Relaxed point defects in Sr3LaAl8 (R3m)

Each is one defect in a periodic cell, named by the atoms that it adds and removes. Nearby atoms may have rearranged, and its site needn't be the most stable one. Unless it was free, the lattice is the bulk crystal's, which may come from another functional.

One interstitial N atom (Al32La4NSr12), relaxed in r2SCAN with the lattice free:
49
Lattice="5.793 3.3446 -9.4711 5.8149 10.1196 0.044 23.2791 13.4402 -9.3831" pbc="T T T"
Al 29.031 23.521 -14.781
Al 26.169 18.464 -14.736
Sr 29.089 20.176 -14.131
Sr 31.892 25.173 -13.992
Al 14.56 10.082 -12.364
Al 16.076 12.555 -12.36
Al 18.887 12.591 -12.354
Al 17.448 15.147 -12.373
Al 23.149 15.149 -12.374
Al 18.898 17.671 -12.35
Al 21.828 17.684 -12.32
Al 24.728 17.76 -12.316
Al 26.165 20.177 -12.31
Al 27.573 22.679 -12.33
N 30.499 24.369 -11.807
La 20.337 15.124 -10.592
La 14.588 15.182 -10.573
La 23.27 20.195 -10.57
Al 14.586 11.71 -10.003
Al 17.495 16.861 -9.995
Al 23.251 16.892 -9.959
Al 26.176 21.872 -9.958
Sr 29.15 23.589 -9.496
Sr 17.455 13.454 -9.411
Sr 20.36 18.515 -9.384
Al 7.266 5.858 -7.711
Al 11.626 8.437 -7.696
Al 10.18 10.94 -7.698
Al 13.054 10.936 -7.707
Al 16.013 10.91 -7.699
Al 14.524 13.479 -7.667
Al 20.381 13.461 -7.654
Al 18.937 15.966 -7.652
Al 21.815 15.953 -7.663
Al 23.273 18.529 -7.655
Al 16.013 16.005 -7.608
Al 24.721 21.032 -7.632
Sr 8.716 8.406 -5.927
Sr 11.612 13.464 -5.897
Sr 17.455 13.461 -5.883
Sr 20.342 18.504 -5.864
Al 11.612 10.106 -5.309
Al 14.554 15.163 -5.289
Sr 14.555 11.779 -4.704
Sr 17.476 16.85 -4.675
Al 4.379 4.212 -2.946
Al 7.232 9.149 -2.947
La 5.804 6.726 -1.165
Sr 2.917 5.065 0.016
